Relaxed surfaces of Sc5Si3 (P63/mcm)

Miller indices refer to the conventional cell with roughly a = 7.8 Å, c = 5.8 Å. A slab's termination, or an adsorbate's site, needn't be the most stable one. Unless it was free, the lattice is the bulk crystal's, which may come from another functional.

A (10-10) slab with Sc3Si beyond the crystal's formula (18 Sc and 10 Si atoms), relaxed in r2SCAN:
28
Lattice="5.8347 0 0 0 7.8857 0 0 0 25.2541" pbc="T T F"
Sc 1.459 1.064 7.617
Sc 4.376 6.822 7.617
Sc 0 3.943 8.146
Sc 2.917 3.943 8.146
Si 4.376 1.518 8.286
Si 1.459 6.368 8.286
Si 1.459 2.406 9.972
Si 4.376 5.48 9.972
Sc 0 0 10.319
Sc 2.917 0 10.319
Sc 4.376 2.965 10.959
Sc 1.459 4.921 10.959
Si 4.376 0.827 12.627
Sc 1.459 2.021 12.627
Sc 4.376 5.865 12.627
Si 1.459 7.059 12.627
Sc 4.376 2.965 14.295
Sc 1.459 4.921 14.295
Sc 0 0 14.935
Sc 2.917 0 14.935
Si 1.459 2.406 15.282
Si 4.376 5.48 15.282
Si 4.376 1.518 16.968
Si 1.459 6.368 16.968
Sc 0 3.943 17.108
Sc 2.917 3.943 17.108
Sc 1.459 1.064 17.637
Sc 4.376 6.822 17.637

A (10-10) slab with Sc2Si2 beyond the crystal's formula (22 Sc and 14 Si atoms), relaxed in r2SCAN:
36
Lattice="5.8347 0 0 0 7.8857 0 0 0 28.5585" pbc="T T F"
Sc 4.376 2.317 7.388
Sc 1.459 5.568 7.388
Si 1.459 2.939 7.511
Si 4.376 4.947 7.511
Sc 1.459 1.001 9.21
Sc 4.376 6.885 9.21
Sc 0 3.943 9.742
Sc 2.917 3.943 9.742
Si 4.376 1.525 10.02
Si 1.459 6.361 10.02
Si 1.459 2.406 11.615
Si 4.376 5.48 11.615
Sc 0 0 11.991
Sc 2.917 0 11.991
Sc 4.376 2.965 12.613
Sc 1.459 4.92 12.613
Si 4.376 0.827 14.279
Sc 1.459 2.037 14.279
Sc 4.376 5.848 14.279
Si 1.459 7.059 14.279
Sc 4.376 2.965 15.945
Sc 1.459 4.92 15.945
Sc 0 0 16.567
Sc 2.917 0 16.567
Si 1.459 2.406 16.943
Si 4.376 5.48 16.943
Si 4.376 1.525 18.538
Si 1.459 6.361 18.538
Sc 0 3.943 18.816
Sc 2.917 3.943 18.816
Sc 1.459 1.001 19.348
Sc 4.376 6.885 19.348
Si 1.459 2.939 21.047
Si 4.376 4.947 21.047
Sc 4.376 2.317 21.17
Sc 1.459 5.568 21.17

A (10-10) slab (40 Sc and 24 Si atoms), relaxed in r2SCAN:
64
Lattice="5.8347 0 0 0 15.7714 0 0 0 28.5585" pbc="T T F"
Sc 4.376 10.295 7.367
Sc 1.459 13.362 7.367
Si 1.459 10.761 7.49
Si 4.376 12.896 7.49
Sc 1.459 1.087 9.232
Sc 4.376 6.799 9.232
Sc 1.459 8.855 9.23
Sc 4.376 14.802 9.23
Sc 0 3.943 9.806
Sc 2.917 3.943 9.806
Sc 0 11.829 9.75
Sc 2.917 11.829 9.75
Si 4.376 1.564 10.023
Si 1.459 6.322 10.023
Si 4.376 9.363 9.962
Si 1.459 14.294 9.962
Si 1.459 2.403 11.625
Si 4.376 5.483 11.625
Si 1.459 10.287 11.612
Si 4.376 13.371 11.612
Sc 0.007 0.009 11.979
Sc 2.911 0.009 11.979
Sc 2.924 7.877 11.979
Sc 5.828 7.877 11.979
Sc 4.376 2.969 12.625
Sc 1.459 4.917 12.625
Sc 4.376 10.847 12.608
Sc 1.459 12.811 12.608
Si 4.376 0.823 14.279
Sc 1.459 2.029 14.279
Sc 4.376 5.856 14.279
Si 1.459 7.062 14.279
Si 4.376 8.719 14.279
Sc 1.459 9.911 14.279
Sc 4.376 13.747 14.279
Si 1.459 14.938 14.279
Sc 4.376 2.969 15.934
Sc 1.459 4.917 15.934
Sc 4.376 10.847 15.951
Sc 1.459 12.811 15.951
Sc 0.007 0.009 16.58
Sc 2.911 0.009 16.58
Sc 2.924 7.877 16.58
Sc 5.828 7.877 16.58
Si 1.459 2.403 16.933
Si 4.376 5.483 16.933
Si 1.459 10.287 16.946
Si 4.376 13.371 16.946
Si 4.376 1.564 18.535
Si 1.459 6.322 18.535
Si 4.376 9.363 18.597
Si 1.459 14.294 18.597
Sc 0 3.943 18.752
Sc 2.917 3.943 18.752
Sc 0 11.829 18.808
Sc 2.917 11.829 18.808
Sc 1.459 1.087 19.327
Sc 4.376 6.799 19.327
Sc 1.459 8.855 19.328
Sc 4.376 14.802 19.328
Si 1.459 10.761 21.068
Si 4.376 12.896 21.068
Sc 4.376 10.295 21.191
Sc 1.459 13.362 21.191

A (10-10) slab with Sc4Si2 beyond the crystal's formula (44 Sc and 26 Si atoms), relaxed in r2SCAN:
70
Lattice="7.8857 0 0 0 11.6693 0 0 0 28.5585" pbc="T T F"
Sc 5.694 4.686 7.426
Sc 2.26 7.293 7.44
Sc 5.692 9.901 7.426
Sc 2.459 1.458 7.493
Si 3.062 4.276 7.517
Si 3.061 10.31 7.519
Si 4.908 7.294 7.556
Sc 1 4.323 9.129
Sc 1 10.263 9.133
Sc 6.821 1.459 9.152
Sc 6.92 7.293 9.194
Sc 3.932 2.945 9.795
Sc 3.94 5.832 9.776
Sc 3.939 8.755 9.777
Sc 3.932 11.641 9.796
Si 1.488 1.458 10.01
Si 6.363 4.372 10.03
Si 6.363 10.215 10.029
Si 1.554 7.293 10.06
Si 5.491 1.458 11.596
Si 2.392 4.384 11.61
Si 5.498 7.294 11.62
Si 2.394 10.204 11.616
Sc 0.002 -0.001 11.974
Sc 0.002 2.917 11.975
Sc 0.009 5.833 11.997
Sc 0.01 8.756 11.994
Sc 2.964 1.456 12.631
Sc 4.924 4.379 12.613
Sc 2.969 7.295 12.627
Sc 4.926 10.208 12.617
Si 0.823 1.453 14.277
Sc 5.859 1.458 14.274
Sc 2.025 4.374 14.275
Si 7.057 4.369 14.275
Si 0.828 7.3 14.284
Sc 5.86 7.295 14.284
Sc 2.027 10.212 14.285
Si 7.063 10.216 14.282
Sc 2.96 1.462 15.941
Sc 4.917 4.374 15.931
Sc 2.962 7.29 15.946
Sc 4.922 10.213 15.927
Sc 7.883 0.001 16.584
Sc 7.875 2.914 16.564
Sc 7.877 5.836 16.562
Sc 7.883 8.753 16.584
Si 5.492 1.465 16.943
Si 2.388 4.376 16.938
Si 5.494 7.286 16.948
Si 2.394 10.211 16.963
Si 1.523 1.454 18.529
Si 6.332 4.376 18.499
Si 1.522 7.298 18.528
Si 6.398 10.211 18.549
Sc 3.953 0.028 18.763
Sc 3.947 2.915 18.781
Sc 3.946 5.837 18.783
Sc 3.954 8.724 18.763
Sc 6.885 1.406 19.425
Sc 0.966 4.376 19.365
Sc 6.886 7.346 19.429
Sc 1.065 10.21 19.407
Si 4.825 1.36 21.04
Si 2.977 4.376 21.003
Si 4.824 7.393 21.041
Sc 2.193 1.768 21.133
Sc 5.626 4.376 21.119
Sc 2.192 6.983 21.133
Sc 5.427 10.211 21.065

A (10-10) slab with Sc4Si2 beyond the crystal's formula (34 Sc and 20 Si atoms), relaxed in r2SCAN:
54
Lattice="7.8857 0 0 0 11.6693 0 0 0 25.2541" pbc="T T F"
Sc 6.841 1.524 7.613
Sc 6.835 7.233 7.618
Sc 1.059 10.213 7.625
Sc 3.868 2.873 8.231
Sc 3.873 5.882 8.234
Sc 3.987 8.764 8.166
Sc 3.984 11.656 8.175
Si 6.244 4.375 8.318
Si 6.369 10.212 8.304
Si 1.531 1.283 8.394
Si 1.532 7.472 8.395
Si 5.494 1.468 9.976
Si 2.416 4.377 9.961
Si 5.484 7.291 9.988
Si 2.393 10.204 9.976
Sc 0.043 2.926 10.232
Sc 0.039 5.828 10.209
Sc 7.854 8.753 10.342
Sc 7.855 11.664 10.348
Sc 2.982 1.436 10.976
Sc 4.921 4.379 10.972
Sc 2.967 7.313 10.991
Sc 4.896 10.205 10.98
Si 0.831 1.474 12.61
Sc 5.878 1.468 12.628
Sc 2.012 4.387 12.606
Si 7.081 4.401 12.609
Si 0.805 7.268 12.645
Sc 5.874 7.282 12.648
Sc 2.008 10.201 12.626
Si 7.055 10.196 12.644
Sc 2.99 1.464 14.274
Sc 4.918 4.356 14.263
Sc 2.964 7.29 14.282
Sc 4.904 10.233 14.278
Sc 0.03 0.006 14.907
Sc 0.032 2.917 14.912
Sc 7.846 5.842 15.045
Sc 7.843 8.743 15.022
Si 5.492 1.465 15.278
Si 2.401 4.378 15.266
Si 5.47 7.292 15.293
Si 2.392 10.202 15.278
Si 6.354 4.198 16.859
Si 1.641 7.295 16.936
Si 6.355 10.387 16.86
Si 1.517 1.457 16.95
Sc 4.013 5.788 17.02
Sc 4.017 8.796 17.023
Sc 3.902 0.014 17.079
Sc 3.899 2.905 17.088
Sc 6.827 1.456 17.629
Sc 1.051 4.436 17.636
Sc 1.045 10.145 17.641

A (10-10) slab with Sc5Si beyond the crystal's formula (40 Sc and 22 Si atoms), relaxed in r2SCAN:
62
Lattice="5.8347 0 0 0 15.7714 0 0 0 28.5585" pbc="T T F"
Sc 4.376 10.03 7.522
Si 4.376 12.654 7.507
Sc 1.459 12.863 7.5
Sc 1.459 1.092 9.217
Sc 4.376 6.864 9.165
Sc 1.459 8.967 9.172
Sc 4.376 14.721 9.186
Sc 0.005 3.97 9.787
Sc 2.912 3.97 9.787
Si 4.376 1.54 9.938
Sc 2.956 11.799 9.862
Sc 5.796 11.799 9.862
Si 1.459 14.255 9.884
Si 1.459 6.391 10.001
Si 4.376 9.39 10.085
Si 1.459 2.414 11.608
Si 4.376 5.495 11.603
Si 1.459 10.257 11.637
Si 4.376 13.384 11.63
Sc 0.006 0.008 11.933
Sc 2.912 0.008 11.933
Sc 2.924 7.867 11.994
Sc 5.828 7.867 11.994
Sc 4.376 2.971 12.588
Sc 1.459 4.925 12.617
Sc 1.459 12.818 12.629
Sc 4.376 10.842 12.67
Si 1.459 14.963 14.247
Si 4.376 0.839 14.251
Sc 1.459 2.037 14.274
Sc 4.376 5.849 14.284
Si 1.459 7.047 14.307
Si 4.376 8.694 14.312
Sc 1.459 9.885 14.291
Sc 4.376 13.772 14.267
Sc 4.376 2.96 15.942
Sc 4.376 10.839 15.93
Sc 1.459 12.815 15.889
Sc 1.459 4.915 15.971
Sc 0.006 0.018 16.564
Sc 2.911 0.018 16.564
Sc 2.923 7.877 16.626
Sc 5.829 7.877 16.626
Si 1.459 10.273 16.928
Si 4.376 13.4 16.922
Si 1.459 2.391 16.955
Si 4.376 5.472 16.951
Si 1.459 14.267 18.473
Si 4.376 1.494 18.557
Si 1.459 6.345 18.621
Si 4.376 9.402 18.674
Sc 0.039 11.858 18.697
Sc 2.879 11.858 18.697
Sc 2.923 3.915 18.771
Sc 5.829 3.915 18.771
Sc 4.376 6.794 19.341
Sc 1.459 1.022 19.393
Sc 1.459 8.936 19.372
Sc 4.376 14.69 19.386
Sc 1.459 13.627 21.036
Sc 4.376 10.794 21.059
Si 1.459 11.003 21.052
